Relaxed surfaces of ZnSnTa2Ru4 (I41/amd)

Miller indices refer to the conventional cell with roughly a = 6.2 Å, c = 12.4 Å. A slab's termination, or an adsorbate's site, needn't be the most stable one. Unless it was free, the lattice is the bulk crystal's, which may come from another functional.

A (110) slab (24 Ru, 6 Sn, 12 Ta and 6 Zn atoms), relaxed in r2SCAN:
48
Lattice="7.6398 0 0 -2.5486 7.2021 0 0 0 25.9717" pbc="T T F"
Sn 0 0 7.03
Zn 2.546 3.601 7.363
Ru 2.52 0.931 7.592
Ta 5.062 1.739 7.599
Ru 0.051 2.679 7.578
Ru 5.04 4.523 7.578
Ta 0.029 5.463 7.599
Ru 2.572 6.271 7.592
Ta 1.268 1.78 9.639
Ta 3.823 5.422 9.639
Zn 3.82 0 9.702
Ru 6.358 0.868 9.671
Ru 3.806 2.673 9.652
Sn -1.274 3.601 9.682
Ru 1.286 4.529 9.652
Ru -1.267 6.334 9.671
Zn 0 0 11.883
Ru 2.528 0.882 11.878
Ta 5.111 1.784 11.875
Ru -0.018 2.682 11.915
Sn 2.546 3.601 11.882
Ru 5.109 4.52 11.915
Ta -0.02 5.418 11.875
Ru 2.563 6.321 11.878
Sn 3.82 0 14.089
Ru 6.383 0.919 14.056
Ta 1.255 1.817 14.096
Ru 3.837 2.719 14.094
Zn -1.274 3.601 14.088
Ru 1.254 4.483 14.094
Ta 3.837 5.385 14.096
Ru -1.292 6.283 14.056
Sn 0 0 16.29
Ru 2.56 0.928 16.319
Ta 5.097 1.821 16.332
Ru 0.008 2.733 16.301
Zn 2.546 3.601 16.27
Ru 5.084 4.469 16.301
Ta -0.006 5.381 16.332
Ru 2.531 6.274 16.319
Ru 6.314 0.922 18.394
Ta 1.304 1.862 18.373
Ru 3.846 2.67 18.38
Ru 1.245 4.532 18.38
Ta 3.788 5.34 18.373
Ru -1.223 6.28 18.394
Zn 3.82 0 18.608
Sn -1.274 3.601 18.942

A (102) slab (40 Ru, 10 Sn, 20 Ta and 10 Zn atoms), relaxed in r2SCAN:
80
Lattice="6.2366 0 0 0 17.6424 0 0 0 23.768" pbc="T T F"
Sn 0 17.621 7.048
Sn 0 4.419 7.076
Zn 0 8.819 7.349
Zn 0 13.238 7.356
Ru 1.54 2.19 7.576
Ru 4.696 2.19 7.576
Ta 3.118 4.348 7.607
Ru 1.516 6.653 7.579
Ru 4.721 6.653 7.579
Ta 3.118 8.854 7.605
Ru 1.481 11.028 7.599
Ru 4.755 11.028 7.599
Ta 3.118 13.282 7.603
Ru 1.52 15.4 7.591
Ru 4.716 15.4 7.591
Ta 3.118 17.615 7.584
Ta 0 2.199 9.618
Ta 0 6.601 9.647
Ta 0 15.453 9.625
Ru 1.588 17.629 9.635
Ru 4.649 17.629 9.635
Zn 3.118 2.191 9.678
Ru 1.548 4.376 9.667
Ru 4.689 4.376 9.667
Sn 3.118 6.614 9.696
Ru 1.528 8.832 9.688
Ru 4.708 8.832 9.688
Ta 0 11.033 9.668
Sn 3.118 11.043 9.708
Ru 1.564 13.265 9.671
Ru 4.673 13.265 9.671
Zn 3.118 15.439 9.689
Ru 1.56 2.229 11.839
Ru 4.676 2.229 11.839
Ta 3.118 17.629 11.841
Sn 0 0.003 11.861
Zn 0 4.412 11.869
Ta 3.118 4.396 11.851
Ru 1.527 6.618 11.884
Ru 4.71 6.618 11.884
Zn 0 8.824 11.899
Ta 3.118 8.841 11.916
Ru 1.56 11.008 11.929
Ru 4.676 11.008 11.929
Sn 0 13.234 11.907
Ta 3.118 13.251 11.927
Ru 1.588 15.44 11.884
Ru 4.648 15.44 11.884
Ta 0 2.204 14.1
Sn 3.118 2.194 14.06
Ru 1.528 4.405 14.08
Ru 4.708 4.405 14.08
Ta 0 6.636 14.121
Sn 3.118 6.623 14.072
Ru 1.548 8.861 14.101
Ru 4.689 8.861 14.101
Ta 0 11.038 14.15
Zn 3.118 11.046 14.09
Ru 1.588 13.25 14.133
Ru 4.649 13.25 14.133
Ta 0 15.427 14.143
Zn 3.118 15.441 14.079
Ru 1.564 17.614 14.097
Ru 4.673 17.614 14.097
Ru 1.481 2.209 16.169
Ru 4.755 2.209 16.169
Ta 3.118 4.383 16.163
Ru 1.516 6.584 16.189
Ru 4.721 6.584 16.189
Ta 3.118 8.889 16.161
Ru 1.54 11.047 16.192
Ru 4.696 11.047 16.192
Ta 3.118 13.265 16.184
Ru 1.52 15.48 16.177
Ru 4.716 15.48 16.177
Ta 3.118 17.597 16.165
Zn 0 -0.001 16.411
Zn 0 4.418 16.419
Sn 0 8.818 16.692
Sn 0 13.258 16.72

A (103) slab (48 Ru, 12 Sn, 24 Ta and 12 Zn atoms), relaxed in r2SCAN:
96
Lattice="11.6686 0 0 3.3333 12.0196 0 0 0 25.2805" pbc="T T F"
Ru 11.186 1.94 7.618
Ru 11.925 4.609 7.612
Zn 1.932 2.713 7.718
Ta 2.572 5.628 8.05
Zn 3.424 8.748 7.966
Ta 4.294 11.883 8.055
Sn 5.921 1.596 8.364
Ru 4.971 6.734 8.446
Sn 7.533 7.62 8.351
Ru 5.771 9.691 8.444
Ru 3.343 0.712 8.479
Ru 4.187 3.685 8.48
Ta 6.664 4.638 8.889
Ta 8.24 10.643 8.886
Sn 9.896 0.376 9.29
Ru 8.289 2.551 9.267
Ru 9.126 5.58 9.256
Sn 11.633 6.601 9.289
Ru 9.897 8.611 9.307
Ru 10.716 11.548 9.32
Ta 10.802 3.479 9.596
Ta 12.389 9.511 9.72
Ru 2.469 7.381 9.99
Ru 3.303 10.429 9.99
Ru 0.86 1.377 10.058
Ru 1.703 4.386 10.054
Ta 5.026 8.311 10.441
Ta 3.356 2.309 10.48
Zn 4.177 5.334 10.516
Zn 5.809 11.31 10.522
Ru 4.979 0.194 10.912
Ru 5.872 3.268 10.897
Ru 6.692 6.215 10.902
Ru 7.503 9.263 10.916
Ta 7.501 1.169 11.341
Ta 9.164 7.154 11.323
Zn 8.38 4.15 11.355
Zn 9.994 10.169 11.409
Ru 11.66 8.09 11.743
Ru 9.991 2.043 11.762
Ru 10.849 5.118 11.753
Ru 12.489 11.103 11.753
Ta 11.653 0.012 12.195
Sn 12.497 3.005 12.222
Ta 13.331 6.004 12.187
Sn 2.526 9.01 12.191
Ru 2.486 0.888 12.646
Ru 3.354 3.964 12.634
Ru 4.17 6.905 12.633
Ru 5.004 9.967 12.647
Sn 5.012 1.848 13.059
Ta 5.856 4.841 13.086
Sn 6.648 7.862 13.089
Ta 7.511 10.868 13.093
Ru 7.518 2.81 13.518
Ru 8.353 5.769 13.528
Ru 9.182 8.782 13.537
Ru 9.993 11.754 13.527
Zn 9.129 0.702 13.926
Ta 10.007 3.683 13.939
Zn 10.848 6.703 13.871
Ta 11.678 9.718 13.957
Ru 11.636 1.584 14.383
Ru 12.53 4.659 14.369
Ru 13.34 7.609 14.364
Ru 14.15 10.657 14.379
Ta 2.484 2.543 14.8
Zn 3.364 5.562 14.759
Ta 4.147 8.561 14.839
Zn 4.996 11.538 14.765
Ru 4.137 0.466 15.226
Ru 4.98 3.476 15.222
Ru 5.871 6.443 15.291
Ru 6.705 9.491 15.291
Ta 8.453 7.361 15.56
Ta 6.707 1.373 15.684
Ru 9.22 2.301 16.013
Sn 7.613 4.477 15.991
Ru 10.126 5.324 15.961
Ru 10.945 8.261 15.973
Sn 9.209 10.271 15.991
Ru 11.716 11.292 16.024
Ta 10.844 0.214 16.392
Ta 12.603 6.229 16.395
Ru 1.653 1.168 16.8
Ru 2.497 4.14 16.801
Ru 3.402 7.181 16.837
Ru 4.203 10.138 16.835
Sn 11.588 3.257 16.917
Sn 13.309 9.252 16.93
Ta 4.88 4.989 17.225
Ta 6.602 11.244 17.231
Zn 5.749 8.124 17.314
Zn 3.908 2.14 17.562
Ru 5.583 0.243 17.669
Ru 6.323 2.913 17.662

A (101) slab (32 Ru, 8 Sn, 16 Ta and 8 Zn atoms), relaxed in r2SCAN:
64
Lattice="6.2366 0 0 0 13.9488 0 0 0 26.0571" pbc="T T F"
Sn 0 4.075 7.729
Ru 1.596 6.243 7.737
Ru 4.641 6.243 7.737
Sn 3.118 11.164 7.981
Ta 3.118 4.245 8.311
Ta 0 10.957 8.379
Ru 1.573 9.073 8.915
Ru 4.663 9.073 8.915
Ru 1.517 2.157 8.961
Ru 4.72 2.157 8.961
Zn 0 0.025 9.39
Ta 3.118 0.143 9.533
Ta 0 6.96 9.511
Zn 3.118 7.014 9.639
Ru 1.523 11.884 10.191
Ru 4.713 11.884 10.191
Ru 1.576 4.877 10.255
Ru 4.66 4.877 10.255
Ta 0 2.801 10.893
Ta 3.118 9.762 10.877
Zn 3.118 2.782 10.959
Zn 0 9.754 10.952
Ru 1.572 0.674 11.57
Ru 4.665 0.674 11.57
Ru 1.55 7.696 11.639
Ru 4.687 7.696 11.639
Sn 0 5.575 12.349
Ta 3.118 5.559 12.313
Ta 0 12.548 12.323
Sn 3.118 12.535 12.345
Ru 1.595 3.481 13.043
Ru 4.641 3.481 13.043
Ru 1.523 10.469 13.014
Ru 4.714 10.469 13.014
Sn 0 1.415 13.712
Ta 3.118 1.403 13.734
Ta 0 8.392 13.744
Sn 3.118 8.376 13.709
Ru 1.569 6.254 14.418
Ru 4.668 6.254 14.418
Ru 1.547 13.276 14.487
Ru 4.69 13.276 14.487
Zn 3.118 4.197 15.105
Zn 0 11.168 15.099
Ta 0 4.188 15.18
Ta 3.118 11.149 15.164
Ru 1.542 9.073 15.802
Ru 4.695 9.073 15.802
Ru 1.595 2.066 15.866
Ru 4.641 2.066 15.866
Zn 0 6.936 16.418
Ta 3.118 6.99 16.546
Ta 0 13.808 16.524
Zn 3.118 13.925 16.667
Ru 1.545 4.878 17.142
Ru 4.692 4.878 17.142
Ru 1.602 11.793 17.096
Ru 4.635 11.793 17.096
Ta 3.118 2.993 17.678
Ta 0 9.705 17.746
Sn 0 2.786 18.076
Ru 1.523 7.708 18.32
Ru 4.714 7.708 18.32
Sn 3.118 9.875 18.328
